Relaxed surfaces of LaMg2Ru (Cmcm)

Miller indices refer to the conventional cell with roughly a = 4.5 Å, b = 10.2 Å, c = 8.0 Å. A slab's termination, or an adsorbate's site, needn't be the most stable one. Unless it was free, the lattice is the bulk crystal's, which may come from another functional.

A (023) slab (10 La, 20 Mg and 10 Ru atoms), relaxed in r2SCAN:
40
Lattice="4.5973 0 0 2.2986 17.3543 0 0 0 27.8941" pbc="T T F"
La 4.597 9.344 8.435
Mg 4.597 12.601 8.892
Mg 4.597 4.567 9.406
Mg 2.299 6.422 9.437
La 2.299 1.777 9.666
Mg 4.597 15.593 9.805
Ru 2.299 11.42 9.968
Ru 4.597 7.74 10.071
Ru 2.299 3.813 10.701
La 2.299 13.388 11.223
Mg 2.299 8.81 11.252
Mg 4.597 10.727 11.428
Mg 2.299 16.909 11.385
Mg 4.597 2.749 11.993
La 4.597 6.063 12.297
Ru 4.597 15.891 12.528
Ru 4.597 8.413 12.996
Mg 2.299 3.849 13.596
La 2.299 0.594 13.759
Mg 4.597 13.341 13.853
Mg 2.299 15.3 14.042
La 2.299 10.693 14.135
Mg 2.299 7.438 14.298
Ru 4.597 2.874 14.898
Ru 2.299 12.75 15.366
La 4.597 5.224 15.597
Mg 4.597 8.539 15.901
Mg 4.597 0.56 16.466
Mg 4.597 11.732 16.509
Mg 2.299 2.478 16.642
La 4.597 15.254 16.672
Ru 2.299 7.474 17.193
Ru 4.597 3.547 17.824
Ru 4.597 17.221 17.926
Mg 2.299 13.048 18.089
La 2.299 9.51 18.229
Mg 2.299 4.866 18.457
Mg 4.597 6.72 18.488
Mg 2.299 16.04 19.002
La 4.597 1.943 19.459

A (010) slab (6 La, 12 Mg and 6 Ru atoms), relaxed in r2SCAN:
24
Lattice="4.5973 0 0 0 7.8552 0 0 0 30.1746" pbc="T T F"
La 0.54 5.892 8.104
Mg 2.613 0.569 9.023
Mg 2.613 3.36 9.023
Ru 0.385 1.965 9.935
Ru 2.048 5.892 9.854
Mg 4.503 4.412 10.941
Mg 4.503 7.372 10.941
La 1.954 1.965 11.943
La 2.165 5.892 13.175
Mg 4.377 0.408 14.125
Mg 4.377 3.521 14.125
Ru 2.066 1.965 14.463
Ru 4.365 5.892 15.692
Mg 2.078 4.335 16.03
Mg 2.078 7.449 16.03
La 4.464 1.965 16.98
La 4.252 5.892 18.212
Mg 2.204 0.484 19.214
Mg 2.204 3.445 19.214
Ru 2.684 5.892 20.22
Ru 4.347 1.965 20.301
Mg 0.315 4.497 21.132
Mg 0.315 7.287 21.132
La 2.838 1.965 22.05

A (021) slab (6 La, 12 Mg and 6 Ru atoms), relaxed in r2SCAN:
24
Lattice="4.5973 0 0 2.2986 9.3975 0 0 0 27.2052" pbc="T T F"
La 4.597 0.245 7.801
Mg 4.597 6.802 8.01
Mg 2.299 2.972 8.705
Ru 2.299 5.798 9.041
Ru 4.597 1.595 9.627
Mg 4.597 4.487 9.792
Mg 2.299 0.395 10.44
La 2.299 7.143 10.884
La 2.299 3.33 12.194
Mg 4.597 0.71 12.408
Ru 4.597 8.581 13.006
Mg 4.597 5.752 13.079
Mg 2.299 7.501 14.126
Ru 2.299 4.673 14.199
Mg 4.597 3.146 14.797
La 2.299 0.525 15.011
La 4.597 6.111 16.321
Mg 2.299 3.461 16.765
Mg 2.299 8.767 17.413
Ru 4.597 2.261 17.578
Ru 4.597 7.455 18.164
Mg 2.299 0.884 18.5
Mg 2.299 6.452 19.195
La 4.597 3.611 19.404

A (112) slab (8 La, 16 Mg and 8 Ru atoms), relaxed in r2SCAN:
32
Lattice="5.6472 0 0 -1.9047 11.4995 0 0 0 25.7843" pbc="T T F"
Mg 2.975 1.616 7.796
La -0.174 4.244 8.295
Mg -0.28 7.917 8.528
La 2.502 9.863 8.514
Ru 0.365 10.612 8.54
Mg 2.571 6.224 8.809
Ru 1.802 3.611 9.248
Mg 0.574 1.104 9.387
Mg -0.611 9.869 10.85
Ru 3.978 7.343 10.868
La 3.332 1.1 11.21
Mg 3.289 4.654 11.334
La 0.496 6.575 11.532
Mg 0.589 3.113 11.679
Ru 5.483 0.421 11.989
Mg 2.448 9.362 12.215
Mg 3.199 6.735 13.569
Ru 2.069 4.177 13.795
Mg 1.315 1.485 14.105
La -0.496 9.523 14.252
Mg 2.358 11.444 14.45
La 4.22 3.498 14.574
Mg 0.611 6.229 14.934
Ru 1.669 8.755 14.917
Mg 1.33 3.494 16.397
Ru 0.103 0.987 16.536
Mg 3.076 9.874 16.975
Ru -0.365 5.486 17.244
La 3.145 6.235 17.27
Mg 0.28 8.18 17.256
La 2.079 0.354 17.489
Mg 4.577 2.982 17.988
